Relaxed structures from a DFT study of the etch step (*O)2SiF2 + FNO(g) → (*O)SiF3 + *ONO (FNO breaking the Si-O back bond; once the site has reacted with 1 HF) on α-cristobalite SiO2(101) with 4.9 single silanols per nm²

They can include metastable forms, forms that only their symmetry keeps from distorting, and reference structures, such as a clean host or a free molecule. Many lattices were held, and may come from another functional. Learned potentials proposed many of the starting structures, and made any amorphous part.

A slab (3 F, 16 H, 1 N, 64 O and 32 Si atoms), relaxed in r2SCAN+rVV10 with the first 40 atoms held:
116
Lattice="12.8567 0 0 -2.0524 12.6918 0 0 0 25" pbc="T T F"
H 7.08 2.814 6
H 3.353 5.987 6
H -0.375 9.16 6
H 8.755 12.333 6
H 1.73 0.184 6.474
H 10.859 3.357 6.474
H 7.132 6.53 6.474
H 3.405 9.703 6.474
O 5.86 1.102 7.332
O 2.133 4.275 7.332
O 11.262 7.448 7.332
O 7.535 10.621 7.332
Si 6.589 2.542 7.355
Si 2.862 5.715 7.355
Si -0.866 8.888 7.355
Si 8.264 12.061 7.355
Si 2.254 0.295 7.843
O 9.267 0.518 7.774
Si 11.383 3.467 7.843
O 5.539 3.691 7.774
Si 7.656 6.64 7.843
O 1.812 6.864 7.774
Si 3.929 9.813 7.843
O 10.941 10.037 7.774
O 0 2.816 7.898
O 9.129 5.989 7.898
O 5.402 9.162 7.898
O 1.675 12.335 7.898
Si 5.232 0.017 8.345
O 2.383 1.84 8.29
Si 1.505 3.19 8.345
O 11.512 5.013 8.29
Si 10.634 6.363 8.345
O 7.785 8.186 8.29
Si 6.907 9.536 8.345
O 4.058 11.358 8.29
O 7.806 2.577 8.414
O 4.078 5.75 8.414
O 0.351 8.923 8.414
O 9.481 12.096 8.414
Si 9.106 1.719 8.851
O 10.408 2.672 8.869
Si 5.38 4.894 8.851
O 6.68 5.849 8.863
Si 1.65 8.065 8.853
O 2.952 9.023 8.864
Si 10.782 11.237 8.852
O -0.773 12.194 8.864
O 5.267 0.636 9.842
O 1.511 3.856 9.813
O 10.64 7.031 9.814
O 6.955 10.152 9.827
O 5.203 4.302 10.342
O 1.451 7.487 10.346
O 10.597 10.659 10.347
O 8.901 1.12 10.352
H 5.355 11.979 10.768
O -0.031 2.281 11.233
Si 0.796 3.674 11.242
Si 9.925 6.889 11.25
Si 4.547 0.528 11.286
O 9.047 5.529 11.251
Si 6.218 10.018 11.261
O 5.418 8.62 11.368
O 5.175 11.256 11.383
O 1.729 11.803 11.369
O 3.501 1.749 11.497
O -0.195 4.913 11.538
O 8.972 8.156 11.548
Si 9.377 1.493 11.867
Si 5.646 4.573 11.879
Si 1.909 7.735 11.883
Si 11.051 10.947 11.877
O 9.543 3.084 12.048
O 10.812 0.841 12.205
O 7.109 3.953 12.18
O 5.76 6.147 12.189
O 3.366 7.106 12.151
O 2.029 9.31 12.21
O -0.34 10.347 12.167
O -1.702 12.533 12.158
Si 8.651 4.401 12.35
O 5.668 0.722 12.426
Si 12.379 1.206 12.366
O 1.94 3.681 12.387
O 11.078 6.861 12.389
Si 4.907 7.501 12.431
O 7.372 10.102 12.395
Si 1.216 10.684 12.429
Si 3.285 2.834 12.694
Si -0.447 6.002 12.716
Si 8.698 9.237 12.731
O 4.561 3.817 12.813
O 0.823 6.996 12.833
O 9.972 10.234 12.848
O 8.295 0.873 12.89
Si 6.845 0.571 13.498
O -0.19 1.829 13.843
O 8.935 4.967 13.844
O 5.057 8.04 13.947
O 1.439 11.251 13.937
H 0.733 1.793 14.139
O 2.93 2.101 14.104
H 9.855 4.936 14.146
O -0.809 5.248 14.115
O 8.353 8.491 14.132
F 4.713 11.836 14.156
H -0.329 4.443 14.339
H 5.942 8.263 14.261
H 8.821 7.68 14.356
H 2.231 10.952 14.395
H 3.582 1.528 14.518
F 6.513 1.614 14.631
O 8.644 12.12 15.088
N 10.198 0.433 15.21
F 8.776 0.254 15.828

A slab (3 F, 16 H, 1 N, 64 O and 32 Si atoms), relaxed in r2SCAN+rVV10 with the first 40 atoms held:
116
Lattice="12.8567 0 0 -2.0524 12.6918 0 0 0 25" pbc="T T F"
H 7.08 2.814 6
H 3.353 5.987 6
H -0.375 9.16 6
H 8.755 12.333 6
H 1.73 0.184 6.474
H 10.859 3.357 6.474
H 7.132 6.53 6.474
H 3.405 9.703 6.474
O 5.86 1.102 7.332
O 2.133 4.275 7.332
O 11.262 7.448 7.332
O 7.535 10.621 7.332
Si 6.589 2.542 7.355
Si 2.862 5.715 7.355
Si -0.866 8.888 7.355
Si 8.264 12.061 7.355
Si 2.254 0.295 7.843
O 9.267 0.518 7.774
Si 11.383 3.467 7.843
O 5.539 3.691 7.774
Si 7.656 6.64 7.843
O 1.812 6.864 7.774
Si 3.929 9.813 7.843
O 10.941 10.037 7.774
O 0 2.816 7.898
O 9.129 5.989 7.898
O 5.402 9.162 7.898
O 1.675 12.335 7.898
Si 5.232 0.017 8.345
O 2.383 1.84 8.29
Si 1.505 3.19 8.345
O 11.512 5.013 8.29
Si 10.634 6.363 8.345
O 7.785 8.186 8.29
Si 6.907 9.536 8.345
O 4.058 11.358 8.29
O 7.806 2.577 8.414
O 4.078 5.75 8.414
O 0.351 8.923 8.414
O 9.481 12.096 8.414
Si 9.099 1.717 8.849
Si 5.382 4.894 8.849
Si 10.781 11.237 8.847
O 10.407 2.666 8.87
O 6.68 5.852 8.86
Si 1.652 8.065 8.854
O 2.954 9.021 8.861
O -0.775 12.195 8.866
O 5.257 0.653 9.825
O 1.506 3.822 9.833
O 10.655 7.036 9.811
O 6.979 10.172 9.819
O 8.865 1.114 10.349
O 5.23 4.301 10.339
O 1.471 7.487 10.349
O 10.581 10.655 10.338
H 5.386 12.076 10.924
Si 4.688 0.605 11.342
O -0.08 2.311 11.296
Si 0.81 3.667 11.277
O 9.092 5.527 11.264
Si 9.958 6.891 11.252
Si 6.251 10.054 11.256
O 5.447 8.663 11.36
O 5.21 11.273 11.429
O 1.887 11.878 11.543
O 3.593 1.796 11.554
O -0.143 4.939 11.567
O 8.998 8.153 11.552
Si -1.764 10.954 11.846
Si 9.334 1.484 11.859
Si 5.674 4.62 11.866
Si 1.951 7.772 11.875
O 9.533 3.068 12.042
O 5.824 6.203 12.117
O 3.408 7.137 12.145
O -0.282 10.387 12.068
O -1.71 12.543 12.127
O 10.769 0.802 12.184
O 7.127 3.994 12.206
O 2.071 9.346 12.171
O 5.926 0.911 12.307
Si 12.335 1.184 12.368
O 1.935 3.62 12.438
Si 8.675 4.406 12.36
O 11.115 6.882 12.385
Si 4.951 7.531 12.411
O 7.428 10.132 12.382
Si 1.256 10.711 12.467
Si 3.35 2.88 12.738
Si -0.396 6.048 12.723
Si 8.747 9.252 12.715
O 4.552 3.958 12.814
O 0.871 7.038 12.841
O 10.031 10.235 12.847
O 8.306 0.853 12.95
Si 6.805 0.633 13.695
O 12.532 1.708 13.9
O 8.999 4.948 13.856
O 5.142 8.035 13.936
O 1.28 11.114 14.033
F 4.047 11.908 14.028
H 9.931 4.949 14.121
O -0.767 5.328 14.141
O 8.391 8.539 14.137
H 0.578 1.681 14.245
O 3.143 2.182 14.191
H 6.047 8.193 14.234
H 8.892 7.759 14.396
H 2.154 11.333 14.381
F 6.166 1.848 14.531
H -0.157 4.67 14.488
O 7.94 11.926 14.63
N 9.676 0.284 14.654
H 3.954 1.999 14.681
F 7.795 0.278 15.148

A slab (3 F, 16 H, 1 N, 64 O and 32 Si atoms), relaxed in r2SCAN+rVV10 with the first 40 atoms held:
116
Lattice="12.8567 0 0 -2.0524 12.6918 0 0 0 25" pbc="T T F"
H 7.08 2.814 6
H 3.353 5.987 6
H -0.375 9.16 6
H 8.755 12.333 6
H 1.73 0.184 6.474
H 10.859 3.357 6.474
H 7.132 6.53 6.474
H 3.405 9.703 6.474
O 5.86 1.102 7.332
O 2.133 4.275 7.332
O 11.262 7.448 7.332
O 7.535 10.621 7.332
Si 6.589 2.542 7.355
Si 2.862 5.715 7.355
Si -0.866 8.888 7.355
Si 8.264 12.061 7.355
Si 2.254 0.295 7.843
O 9.267 0.518 7.774
Si 11.383 3.467 7.843
O 5.539 3.691 7.774
Si 7.656 6.64 7.843
O 1.812 6.864 7.774
Si 3.929 9.813 7.843
O 10.941 10.037 7.774
O 0 2.816 7.898
O 9.129 5.989 7.898
O 5.402 9.162 7.898
O 1.675 12.335 7.898
Si 5.232 0.017 8.345
O 2.383 1.84 8.29
Si 1.505 3.19 8.345
O 11.512 5.013 8.29
Si 10.634 6.363 8.345
O 7.785 8.186 8.29
Si 6.907 9.536 8.345
O 4.058 11.358 8.29
O 7.806 2.577 8.414
O 4.078 5.75 8.414
O 0.351 8.923 8.414
O 9.481 12.096 8.414
Si 10.78 11.237 8.846
Si 9.104 1.719 8.851
O 10.408 2.671 8.869
Si 5.378 4.892 8.856
O 6.682 5.845 8.863
Si 1.651 8.065 8.857
O 2.954 9.021 8.863
O -0.774 12.195 8.868
O 5.225 0.661 9.822
O 1.518 3.847 9.816
O 10.668 7.031 9.812
O 6.966 10.172 9.82
O 10.574 10.655 10.337
O 8.921 1.14 10.367
O 5.194 4.309 10.353
O 1.46 7.498 10.356
O 9.139 5.467 11.236
Si 4.714 0.524 11.344
O 0.03 2.242 11.262
Si 0.845 3.647 11.26
Si 9.982 6.847 11.253
O 5.564 8.509 11.316
Si 6.263 9.962 11.261
H 5.306 11.984 11.364
O 5.105 11.051 11.498
O 1.966 11.778 11.546
O -0.167 4.861 11.58
O 9.005 8.09 11.569
O 3.624 1.676 11.677
Si -1.742 10.906 11.842
Si 9.402 1.468 11.877
Si 5.684 4.544 11.884
Si 1.961 7.718 11.886
O -0.257 10.319 12.009
O 9.581 3.044 12.135
O 7.159 3.923 12.117
O 3.432 7.088 12.09
O 6.06 0.767 12.223
O 10.856 0.806 12.217
O 5.823 6.103 12.242
O -1.656 12.486 12.168
O 2.069 9.273 12.275
Si 12.44 1.162 12.38
O 2.009 3.657 12.378
Si 8.685 4.378 12.351
O 11.142 6.843 12.384
Si 4.969 7.465 12.407
O 7.461 10.097 12.361
Si 1.26 10.655 12.479
Si -0.391 5.981 12.735
Si 8.766 9.204 12.718
Si 3.339 2.829 12.785
O 0.903 6.937 12.839
O 10.06 10.178 12.841
O 8.409 0.714 12.936
O 4.627 3.803 12.858
Si 6.688 0.697 13.724
O 8.933 5.002 13.832
O -0.169 1.744 13.878
O 5.092 8.055 13.908
O 1.211 11.142 14.017
H 9.849 4.977 14.148
O 8.401 8.506 14.144
H 0.752 1.745 14.185
O 2.943 2.201 14.23
O -0.774 5.271 14.152
H 5.98 8.241 14.237
N 9.771 0.266 14.329
H 1.943 11.679 14.348
H 8.807 7.658 14.353
F 5.106 12.033 14.432
F 5.171 0.586 14.461
F 7.076 2.028 14.503
H -0.222 4.546 14.461
O 7.697 11.88 14.537
H 3.627 1.642 14.628

A slab (3 F, 16 H, 1 N, 64 O and 32 Si atoms), relaxed in r2SCAN+rVV10 with the first 40 atoms held:
116
Lattice="12.8567 0 0 -2.0524 12.6918 0 0 0 25" pbc="T T F"
H 7.08 2.814 6
H 3.353 5.987 6
H -0.375 9.16 6
H 8.755 12.333 6
H 1.73 0.184 6.474
H 10.859 3.357 6.474
H 7.132 6.53 6.474
H 3.405 9.703 6.474
O 5.86 1.102 7.332
O 2.133 4.275 7.332
O 11.262 7.448 7.332
O 7.535 10.621 7.332
Si 6.589 2.542 7.355
Si 2.862 5.715 7.355
Si -0.866 8.888 7.355
Si 8.264 12.061 7.355
Si 2.254 0.295 7.843
O 9.267 0.518 7.774
Si 11.383 3.467 7.843
O 5.539 3.691 7.774
Si 7.656 6.64 7.843
O 1.812 6.864 7.774
Si 3.929 9.813 7.843
O 10.941 10.037 7.774
O 0 2.816 7.898
O 9.129 5.989 7.898
O 5.402 9.162 7.898
O 1.675 12.335 7.898
Si 5.232 0.017 8.345
O 2.383 1.84 8.29
Si 1.505 3.19 8.345
O 11.512 5.013 8.29
Si 10.634 6.363 8.345
O 7.785 8.186 8.29
Si 6.907 9.536 8.345
O 4.058 11.358 8.29
O 7.806 2.577 8.414
O 4.078 5.75 8.414
O 0.351 8.923 8.414
O 9.481 12.096 8.414
Si 9.105 1.721 8.846
Si 10.778 11.238 8.847
O 10.411 2.673 8.869
Si 5.377 4.891 8.856
O 6.683 5.843 8.867
Si 1.65 8.062 8.851
O 2.95 9.022 8.867
O -0.772 12.191 8.867
O 1.544 3.932 9.768
O 10.668 7 9.826
O 6.933 10.145 9.833
O 5.233 0.615 9.866
O 8.91 1.149 10.348
O 1.444 7.468 10.34
O 10.563 10.664 10.339
O 5.194 4.295 10.351
O 0.345 2.14 11.182
Si 0.922 3.649 11.215
O 9.23 5.32 11.237
Si 4.541 0.441 11.313
Si 10.002 6.745 11.268
O 5.534 8.424 11.262
Si 6.241 9.883 11.275
O 1.744 11.703 11.368
O 3.489 1.647 11.591
O -0.209 4.74 11.579
O 8.989 7.953 11.608
O 5.126 10.997 11.605
Si 9.552 1.348 11.816
O 11.069 0.817 11.897
Si 5.708 4.474 11.881
Si 1.947 7.634 11.87
Si 11.092 10.836 11.857
O -0.315 10.145 12.023
H 5.501 11.822 11.957
O 7.186 3.863 12.087
O 3.418 7.012 12.067
Si 12.596 1.123 12.29
O 9.582 2.898 12.262
O 2.111 3.814 12.294
O 5.8 6.025 12.29
O 2.055 9.194 12.279
O -1.55 12.392 12.251
Si 8.721 4.263 12.365
O 11.16 6.762 12.4
Si 4.953 7.402 12.383
O 7.437 9.949 12.375
Si 1.208 10.56 12.381
O 5.657 0.583 12.506
Si 3.31 2.82 12.709
Si -0.392 5.868 12.738
Si 8.753 9.09 12.739
O 8.692 0.362 12.815
O 4.696 3.641 12.844
O 0.9 6.836 12.819
O 10.022 10.102 12.827
O -0.12 1.82 13.757
O 8.918 4.939 13.835
O 5.054 8.038 13.868
O 1.37 11.219 13.861
Si 6.065 0.549 14.041
N 9.652 0.019 14.122
H 0.796 1.858 14.09
O 2.765 2.211 14.118
H 9.824 4.914 14.178
O -0.738 5.133 14.15
H 5.934 8.245 14.206
O 8.434 8.399 14.177
H -0.391 4.241 14.277
H 8.76 7.505 14.329
F 7.026 1.722 14.44
F 4.618 11.868 14.482
H 3.325 1.588 14.598
H 1.419 10.625 14.614
O 7.245 11.774 14.641
F 4.819 0.756 15.004

A slab (3 F, 16 H, 1 N, 64 O and 32 Si atoms), relaxed in r2SCAN+rVV10 with the first 40 atoms held:
116
Lattice="12.8567 0 0 -2.0524 12.6918 0 0 0 25" pbc="T T F"
H 7.08 2.814 6
H 3.353 5.987 6
H -0.375 9.16 6
H 8.755 12.333 6
H 1.73 0.184 6.474
H 10.859 3.357 6.474
H 7.132 6.53 6.474
H 3.405 9.703 6.474
O 5.86 1.102 7.332
O 2.133 4.275 7.332
O 11.262 7.448 7.332
O 7.535 10.621 7.332
Si 6.589 2.542 7.355
Si 2.862 5.715 7.355
Si -0.866 8.888 7.355
Si 8.264 12.061 7.355
Si 2.254 0.295 7.843
O 9.267 0.518 7.774
Si 11.383 3.467 7.843
O 5.539 3.691 7.774
Si 7.656 6.64 7.843
O 1.812 6.864 7.774
Si 3.929 9.813 7.843
O 10.941 10.037 7.774
O 0 2.816 7.898
O 9.129 5.989 7.898
O 5.402 9.162 7.898
O 1.675 12.335 7.898
Si 5.232 0.017 8.345
O 2.383 1.84 8.29
Si 1.505 3.19 8.345
O 11.512 5.013 8.29
Si 10.634 6.363 8.345
O 7.785 8.186 8.29
Si 6.907 9.536 8.345
O 4.058 11.358 8.29
O 7.806 2.577 8.414
O 4.078 5.75 8.414
O 0.351 8.923 8.414
O 9.481 12.096 8.414
Si 9.106 1.721 8.849
O 10.408 2.674 8.867
Si 5.378 4.89 8.853
O 6.677 5.848 8.863
Si 1.652 8.068 8.862
O 2.955 9.023 8.862
Si 10.777 11.238 8.852
O -0.772 12.188 8.865
O 5.304 0.623 9.844
O 1.519 3.852 9.814
O 10.648 7.03 9.813
O 6.945 10.147 9.83
O 8.904 1.128 10.348
O 5.187 4.277 10.334
O 10.537 10.68 10.345
O 1.47 7.544 10.382
H 5.301 11.921 10.771
O 0.014 2.229 11.221
Si 0.819 3.636 11.246
O 9.037 5.501 11.208
Si 9.921 6.859 11.238
Si 4.558 0.471 11.269
Si 6.211 9.983 11.262
O 1.742 11.741 11.292
O 5.422 8.573 11.351
O 5.157 11.21 11.408
O 3.498 1.681 11.465
O -0.189 4.861 11.55
O 8.961 8.118 11.545
Si 9.386 1.49 11.861
Si 5.62 4.516 11.879
Si 1.884 7.762 11.94
Si 11.018 10.923 11.873
O 9.548 3.082 12.067
O -0.37 10.295 12.064
O 10.82 0.838 12.186
O 7.102 3.93 12.165
O 5.707 6.091 12.196
O 3.348 7.152 12.233
O -1.713 12.496 12.219
Si 8.64 4.395 12.328
O 5.649 0.644 12.446
Si 12.384 1.189 12.374
O 1.971 3.646 12.382
O 11.066 6.808 12.382
Si 4.913 7.476 12.438
O 1.969 9.32 12.365
O 7.359 10.058 12.4
Si 1.155 10.716 12.408
Si 3.28 2.738 12.685
Si -0.457 5.954 12.72
Si 8.686 9.193 12.73
O 4.562 3.721 12.812
O 0.8 6.963 12.842
O 8.292 0.869 12.864
O 9.961 10.184 12.853
Si 6.855 0.565 13.488
O -0.197 1.87 13.828
O 8.914 5.013 13.807
O 1.298 11.519 13.808
O 5.188 8.016 13.944
H 3.222 1.01 14.132
H 0.724 1.828 14.134
O 2.924 1.93 14.052
H 9.835 4.989 14.111
O -0.822 5.19 14.113
O 8.328 8.416 14.118
H 6.118 8.158 14.179
F 4.826 11.864 14.227
H -0.436 4.318 14.265
H 8.746 7.562 14.282
F 6.568 1.627 14.615
H 1.424 11.018 14.644
N 3.473 9.747 15.399
F 1.957 10.182 15.958
O 4.142 9.571 16.269

A slab (3 F, 16 H, 1 N, 64 O and 32 Si atoms), relaxed in r2SCAN+rVV10 with the first 40 atoms held:
116
Lattice="12.8567 0 0 -2.0524 12.6918 0 0 0 25" pbc="T T F"
H 7.08 2.814 6
H 3.353 5.987 6
H -0.375 9.16 6
H 8.755 12.333 6
H 1.73 0.184 6.474
H 10.859 3.357 6.474
H 7.132 6.53 6.474
H 3.405 9.703 6.474
O 5.86 1.102 7.332
O 2.133 4.275 7.332
O 11.262 7.448 7.332
O 7.535 10.621 7.332
Si 6.589 2.542 7.355
Si 2.862 5.715 7.355
Si -0.866 8.888 7.355
Si 8.264 12.061 7.355
Si 2.254 0.295 7.843
O 9.267 0.518 7.774
Si 11.383 3.467 7.843
O 5.539 3.691 7.774
Si 7.656 6.64 7.843
O 1.812 6.864 7.774
Si 3.929 9.813 7.843
O 10.941 10.037 7.774
O 0 2.816 7.898
O 9.129 5.989 7.898
O 5.402 9.162 7.898
O 1.675 12.335 7.898
Si 5.232 0.017 8.345
O 2.383 1.84 8.29
Si 1.505 3.19 8.345
O 11.512 5.013 8.29
Si 10.634 6.363 8.345
O 7.785 8.186 8.29
Si 6.907 9.536 8.345
O 4.058 11.358 8.29
O 7.806 2.577 8.414
O 4.078 5.75 8.414
O 0.351 8.923 8.414
O 9.481 12.096 8.414
Si 9.109 1.72 8.847
Si 10.773 11.237 8.847
O 10.409 2.674 8.867
Si 5.379 4.893 8.852
O 6.679 5.85 8.862
Si 1.65 8.065 8.858
O 2.952 9.024 8.864
O -0.77 12.183 8.867
O 1.538 3.861 9.808
O 10.668 7.042 9.807
O 6.957 10.153 9.827
O 5.26 0.585 9.87
O 8.926 1.121 10.347
O 5.209 4.295 10.342
O 10.491 10.68 10.331
O 1.466 7.495 10.358
H 5.393 11.973 10.844
O 0.119 2.182 11.216
Si 0.862 3.62 11.247
O 9.087 5.497 11.196
Si 9.961 6.858 11.239
Si 4.61 0.487 11.35
Si 6.247 9.997 11.271
O 5.443 8.598 11.359
O 5.209 11.234 11.437
O 1.808 11.766 11.533
O 3.564 1.705 11.571
O -0.189 4.806 11.561
O 8.992 8.103 11.562
Si 9.47 1.493 11.839
Si 11.049 10.879 11.836
Si 5.689 4.553 11.87
Si 1.923 7.696 11.904
O -0.344 10.207 11.89
O 9.627 3.085 12.028
O 10.902 0.824 12.133
O 7.16 3.928 12.136
O 3.396 7.089 12.15
O 5.802 6.128 12.185
O -1.636 12.443 12.213
Si 8.701 4.383 12.309
O 2.004 9.255 12.313
Si 12.468 1.142 12.358
O 2.016 3.675 12.379
O 11.115 6.8 12.374
Si 4.94 7.478 12.424
O 7.41 10.059 12.396
Si 1.126 10.603 12.435
O 5.766 0.698 12.461
Si 3.344 2.822 12.738
Si -0.426 5.921 12.715
Si 8.726 9.187 12.742
O 4.63 3.797 12.831
O 0.858 6.894 12.829
O 8.405 0.892 12.879
O 10.019 10.158 12.856
Si 6.962 0.66 13.516
O -0.133 1.813 13.821
O 8.973 4.979 13.797
O 5.118 8.016 13.941
O 0.982 11.057 13.982
H 0.78 1.782 14.145
H 9.896 4.963 14.095
O -0.804 5.181 14.121
O 8.371 8.431 14.139
O 2.976 2.135 14.161
H 6.022 8.202 14.228
H -0.392 4.327 14.298
H 8.783 7.576 14.309
H 1.344 11.907 14.28
F 4.959 11.988 14.31
H 3.631 1.6 14.64
F 6.707 1.786 14.587
F 4.441 0.123 15.308
N 2.965 11.205 15.686
O 2.917 11.059 16.781

A slab (3 F, 16 H, 1 N, 64 O and 32 Si atoms), relaxed in r2SCAN+rVV10 with the first 40 atoms held:
116
Lattice="12.8567 0 0 -2.0524 12.6918 0 0 0 25" pbc="T T F"
H 7.08 2.814 6
H 3.353 5.987 6
H -0.375 9.16 6
H 8.755 12.333 6
H 1.73 0.184 6.474
H 10.859 3.357 6.474
H 7.132 6.53 6.474
H 3.405 9.703 6.474
O 5.86 1.102 7.332
O 2.133 4.275 7.332
O 11.262 7.448 7.332
O 7.535 10.621 7.332
Si 6.589 2.542 7.355
Si 2.862 5.715 7.355
Si -0.866 8.888 7.355
Si 8.264 12.061 7.355
Si 2.254 0.295 7.843
O 9.267 0.518 7.774
Si 11.383 3.467 7.843
O 5.539 3.691 7.774
Si 7.656 6.64 7.843
O 1.812 6.864 7.774
Si 3.929 9.813 7.843
O 10.941 10.037 7.774
O 0 2.816 7.898
O 9.129 5.989 7.898
O 5.402 9.162 7.898
O 1.675 12.335 7.898
Si 5.232 0.017 8.345
O 2.383 1.84 8.29
Si 1.505 3.19 8.345
O 11.512 5.013 8.29
Si 10.634 6.363 8.345
O 7.785 8.186 8.29
Si 6.907 9.536 8.345
O 4.058 11.358 8.29
O 7.806 2.577 8.414
O 4.078 5.75 8.414
O 0.351 8.923 8.414
O 9.481 12.096 8.414
Si 9.106 1.72 8.848
O 10.408 2.674 8.868
Si 5.378 4.89 8.853
O 6.678 5.848 8.864
Si 1.652 8.068 8.862
O 2.955 9.022 8.862
Si 10.777 11.237 8.851
O -0.772 12.189 8.865
O 5.303 0.626 9.843
O 1.516 3.85 9.815
O 10.642 7.027 9.815
O 6.946 10.147 9.831
O 8.903 1.122 10.345
O 5.189 4.279 10.335
O 10.538 10.675 10.343
O 1.47 7.543 10.381
H 5.308 11.928 10.787
O 0.006 2.236 11.228
Si 0.817 3.64 11.249
O 9.038 5.503 11.222
Si 9.921 6.861 11.244
Si 4.556 0.474 11.267
Si 6.211 9.982 11.262
O 1.739 11.745 11.291
O 5.427 8.57 11.354
O 5.152 11.204 11.407
O 3.498 1.685 11.464
O -0.186 4.867 11.554
O 8.962 8.121 11.554
Si 9.388 1.485 11.858
Si 5.623 4.515 11.88
Si 1.889 7.763 11.938
Si 11.023 10.923 11.868
O 9.55 3.076 12.056
O -0.366 10.293 12.063
O 10.82 0.83 12.184
O 7.103 3.925 12.167
O 5.712 6.089 12.2
O 3.352 7.15 12.229
O -1.706 12.498 12.204
Si 8.642 4.387 12.333
O 5.648 0.646 12.444
Si 12.384 1.185 12.374
O 1.969 3.646 12.386
O 11.068 6.815 12.386
Si 4.917 7.474 12.44
O 1.978 9.322 12.358
O 7.359 10.063 12.4
Si 1.158 10.715 12.406
Si 3.281 2.74 12.686
Si -0.454 5.962 12.722
Si 8.688 9.204 12.733
O 4.562 3.723 12.812
O 0.806 6.967 12.844
O 8.293 0.865 12.862
O 9.965 10.193 12.852
Si 6.853 0.572 13.486
O -0.2 1.849 13.836
O 8.919 4.983 13.819
O 1.303 11.512 13.809
O 5.188 8.014 13.947
H 3.234 1.014 14.136
H 0.72 1.807 14.141
O 2.929 1.93 14.053
H 9.842 4.966 14.115
O -0.821 5.205 14.119
O 8.33 8.442 14.129
H 6.117 8.151 14.186
F 4.82 11.873 14.231
H -0.406 4.353 14.296
H 8.786 7.617 14.328
F 6.568 1.638 14.609
H 1.432 11.01 14.643
N 3.488 9.757 15.384
F 1.982 10.205 15.966
O 4.198 9.683 16.235

A slab (3 F, 16 H, 1 N, 64 O and 32 Si atoms), relaxed in r2SCAN+rVV10 with the first 40 atoms held:
116
Lattice="12.8567 0 0 -2.0524 12.6918 0 0 0 25" pbc="T T F"
H 7.08 2.814 6
H 3.353 5.987 6
H -0.375 9.16 6
H 8.755 12.333 6
H 1.73 0.184 6.474
H 10.859 3.357 6.474
H 7.132 6.53 6.474
H 3.405 9.703 6.474
O 5.86 1.102 7.332
O 2.133 4.275 7.332
O 11.262 7.448 7.332
O 7.535 10.621 7.332
Si 6.589 2.542 7.355
Si 2.862 5.715 7.355
Si -0.866 8.888 7.355
Si 8.264 12.061 7.355
Si 2.254 0.295 7.843
O 9.267 0.518 7.774
Si 11.383 3.467 7.843
O 5.539 3.691 7.774
Si 7.656 6.64 7.843
O 1.812 6.864 7.774
Si 3.929 9.813 7.843
O 10.941 10.037 7.774
O 0 2.816 7.898
O 9.129 5.989 7.898
O 5.402 9.162 7.898
O 1.675 12.335 7.898
Si 5.232 0.017 8.345
O 2.383 1.84 8.29
Si 1.505 3.19 8.345
O 11.512 5.013 8.29
Si 10.634 6.363 8.345
O 7.785 8.186 8.29
Si 6.907 9.536 8.345
O 4.058 11.358 8.29
O 7.806 2.577 8.414
O 4.078 5.75 8.414
O 0.351 8.923 8.414
O 9.481 12.096 8.414
Si 9.107 1.721 8.85
O 10.408 2.674 8.867
Si 5.379 4.893 8.852
O 6.679 5.849 8.862
Si 1.65 8.065 8.853
O 2.952 9.022 8.864
Si 10.78 11.237 8.852
O -0.773 12.193 8.864
O 1.513 3.851 9.814
O 10.643 7.036 9.811
O 6.955 10.152 9.827
O 5.272 0.62 9.851
O 8.914 1.124 10.349
O 5.2 4.299 10.341
O 1.446 7.49 10.347
O 10.581 10.665 10.348
H 5.341 11.96 10.773
O -0.013 2.256 11.234
Si 0.804 3.656 11.245
O 9.057 5.511 11.227
Si 9.928 6.876 11.245
Si 4.55 0.502 11.295
O 5.415 8.598 11.347
Si 6.211 10.001 11.256
O 5.16 11.232 11.38
O 1.718 11.782 11.364
O 3.509 1.729 11.502
O -0.198 4.885 11.543
O 8.968 8.134 11.556
Si 9.381 1.488 11.868
Si 5.648 4.561 11.878
Si 1.905 7.721 11.886
Si 11.042 10.935 11.878
O 9.552 3.078 12.065
O 3.365 7.091 12.14
O -0.351 10.32 12.143
O 10.815 0.832 12.211
O 7.115 3.945 12.168
O 5.761 6.134 12.196
O 2.021 9.293 12.236
O -1.703 12.516 12.188
Si 8.656 4.399 12.34
Si 12.381 1.195 12.374
O 1.952 3.67 12.386
O 11.082 6.843 12.382
Si 4.905 7.489 12.421
O 7.36 10.075 12.393
Si 1.201 10.668 12.425
O 5.652 0.674 12.458
Si 3.292 2.815 12.696
Si -0.448 5.979 12.716
Si 8.69 9.219 12.733
O 4.57 3.797 12.813
O 0.824 6.97 12.832
O 9.96 10.222 12.85
O 8.28 0.863 12.855
Si 6.86 0.532 13.502
O -0.197 1.833 13.846
O 8.932 5.001 13.823
O 5.052 8.042 13.932
O 1.411 11.256 13.928
O 2.934 2.083 14.106
H 9.85 4.971 14.132
O -0.815 5.228 14.115
O 8.357 8.477 14.141
H 0.723 1.792 14.153
H 5.936 8.269 14.247
F 4.773 11.796 14.161
H -0.369 4.398 14.321
H 8.773 7.627 14.326
H 2.121 10.867 14.447
H 3.564 1.462 14.485
F 6.547 1.561 14.653
N 8.198 12.045 15.016
O 9.192 12.266 15.499
F 9.154 0.304 15.598
